Relaxed surfaces of Ba8HfTi7O24 (I4mm)

Miller indices refer to the conventional cell with roughly a = 8.1 Å, c = 16.8 Å. A slab's termination, or an adsorbate's site, needn't be the most stable one. Unless it was free, the lattice is the bulk crystal's, which may come from another functional.

A (100) slab (40 Ba, 5 Hf, 120 O and 35 Ti atoms), relaxed in r2SCAN+rVV10 with the first 80 atoms held:
200
Lattice="7.9917 0 0 0 16.2468 0 0 0 33.8455" pbc="T T F"
O 0 10.065 13.83
O 0 1.968 13.902
Ba 1.984 4.072 13.908
Ba 6.008 4.072 13.908
O 0 6.017 13.901
O 3.996 6.03 13.901
Ba 2.029 8.095 13.862
Ba 5.962 8.095 13.862
O 3.996 10.092 13.886
Ba 2.012 12.196 13.88
Ba 5.98 12.196 13.88
O 3.996 14.14 13.887
O 0 14.153 13.886
Ba 1.967 16.219 13.925
Ba 6.025 16.219 13.925
O 3.996 1.941 13.958
O 1.99 1.968 15.892
O 6.002 1.968 15.892
Ti 0 2.081 15.892
Ti 3.996 2.109 15.892
O 3.996 3.949 15.892
O 0 3.953 15.892
O 1.991 6.017 15.892
O 6.001 6.017 15.892
Ti 0 6.12 15.892
Ti 3.996 6.157 15.892
O 0 7.988 15.892
O 3.996 7.984 15.892
Hf 0 10.143 15.892
O 2.062 10.065 15.892
O 5.93 10.065 15.892
Ti 3.996 10.232 15.892
O 3.996 12.072 15.892
O 0 12.177 15.892
Ti 0 14.222 15.892
O 2.006 14.153 15.892
O 5.986 14.153 15.892
Ti 3.996 14.28 15.892
O 0 16.125 15.892
O 3.996 16.107 15.892
O 3.996 1.941 17.826
O 0 1.968 17.882
Ba 1.984 4.072 17.876
Ba 6.008 4.072 17.876
O 0 6.017 17.883
O 3.996 6.03 17.882
Ba 2.029 8.095 17.921
Ba 5.962 8.095 17.921
O 3.996 10.092 17.898
Ba 2.012 12.196 17.904
Ba 5.98 12.196 17.904
O 3.996 14.14 17.896
O 0 14.153 17.897
Ba 1.967 16.219 17.858
Ba 6.025 16.219 17.858
O 0 10.065 17.954
O 1.934 1.941 19.888
O 6.058 1.941 19.888
Hf 3.996 2.019 19.888
Ti 0 2.109 19.888
O 0 3.949 19.888
O 3.996 4.054 19.888
O 1.99 6.03 19.888
O 6.001 6.03 19.888
Ti 3.996 6.098 19.888
Ti 0 6.157 19.888
O 0 7.984 19.888
O 3.996 8.001 19.888
O 2.006 10.092 19.888
O 5.986 10.092 19.888
Ti 0 10.232 19.888
Ti 3.996 10.205 19.888
O 0 12.072 19.888
O 3.996 12.076 19.888
O 2.005 14.14 19.888
O 5.987 14.14 19.888
Ti 3.996 14.243 19.888
Ti 0 14.28 19.888
O 0 16.107 19.888
O 3.996 16.111 19.888
O 2.079 10.026 7.839
O 5.913 10.026 7.839
O 1.992 1.922 7.888
O 6 1.922 7.888
O 0 3.889 7.922
O 3.996 3.871 7.883
O 1.978 5.965 7.936
O 6.014 5.965 7.936
O 0 7.936 7.888
O 3.996 7.888 7.928
Hf 0 10.153 7.9
O 0 12.139 7.882
O 0 16.029 7.915
O 3.996 16.064 7.924
Ti 0 2.096 8.024
Ti 3.996 2.092 7.973
Ti 0 6.122 8.048
Ti 3.996 6.133 8.036
Ti 3.996 10.26 8.037
O 3.996 12.038 7.962
O 2.023 14.111 7.968
O 5.968 14.111 7.968
Ti 0 14.218 8.045
Ti 3.996 14.281 8.057
O 3.996 1.961 9.828
Ba 1.993 4.049 9.802
Ba 5.999 4.049 9.802
Ba 2.026 8.093 9.836
Ba 5.966 8.093 9.836
Ba 1.996 12.183 9.835
Ba 5.995 12.183 9.835
Ba 1.97 16.218 9.767
Ba 6.022 16.218 9.767
O 0 1.962 9.88
O 0 6.018 9.902
O 3.996 6.002 9.899
O 0 10.067 9.882
O 3.996 10.078 9.904
O 0 14.135 9.924
O 3.996 14.15 9.938
O 1.931 1.934 11.902
O 6.061 1.934 11.902
Hf 3.996 2.023 11.903
Ti 0 2.115 11.931
O 0 3.939 11.903
O 3.996 4.048 11.912
O 1.986 6.024 11.909
O 6.005 6.024 11.909
Ti 3.996 6.101 11.925
Ti 0 6.163 11.927
O 0 7.981 11.894
O 3.996 7.984 11.898
O 2.002 10.073 11.891
O 5.99 10.073 11.891
Ti 0 10.224 11.895
Ti 3.996 10.211 11.923
O 0 12.043 11.896
O 3.996 12.054 11.904
O 2.003 14.131 11.915
O 5.988 14.131 11.915
Ti 0 14.294 11.92
Ti 3.996 14.26 11.919
O 0 16.103 11.906
O 3.996 16.112 11.91
Ba 2.027 8.092 21.833
Ba 5.965 8.092 21.833
O 0 10.074 21.831
Ba 2.013 12.195 21.848
Ba 5.978 12.195 21.848
O 0 1.97 21.882
Ba 1.983 4.071 21.873
Ba 6.008 4.071 21.873
O 0 6.018 21.872
O 3.996 6.03 21.883
O 3.996 10.091 21.865
O 3.996 14.144 21.866
O 0 14.156 21.863
Ba 1.968 16.21 21.886
Ba 6.024 16.21 21.886
O 3.996 1.947 21.957
Ti 0 2.045 23.918
O 1.995 1.975 23.915
O 5.997 1.975 23.915
Ti 3.996 2.077 23.936
O 0 3.976 23.903
O 3.996 3.963 23.92
O 1.996 6.017 23.905
O 5.996 6.017 23.905
Ti 0 6.078 23.933
Ti 3.996 6.13 23.924
O 0 8 23.926
O 3.996 8.006 23.916
Hf 0 10.13 23.928
O 2.057 10.076 23.913
O 5.935 10.076 23.913
Ti 3.996 10.207 23.94
O 3.996 12.096 23.914
O 0 12.191 23.93
Ti 0 14.224 23.946
O 2.002 14.171 23.907
O 5.99 14.171 23.907
Ti 3.996 14.264 23.936
O 3.996 16.142 23.919
O 0 16.176 23.902
Ba 1.992 0.009 25.765
Ba 5.999 0.009 25.765
O 3.996 1.949 25.836
O 0 1.97 25.816
Ba 1.999 4.039 25.767
Ba 5.993 4.039 25.767
O 0 6.003 25.818
O 3.996 6.018 25.825
Ba 2.023 8.086 25.803
Ba 5.969 8.086 25.803
O 3.996 10.084 25.833
Ba 2.011 12.201 25.799
Ba 5.981 12.201 25.799
O 3.996 14.134 25.824
O 0 14.186 25.831
O 0 10.082 25.969
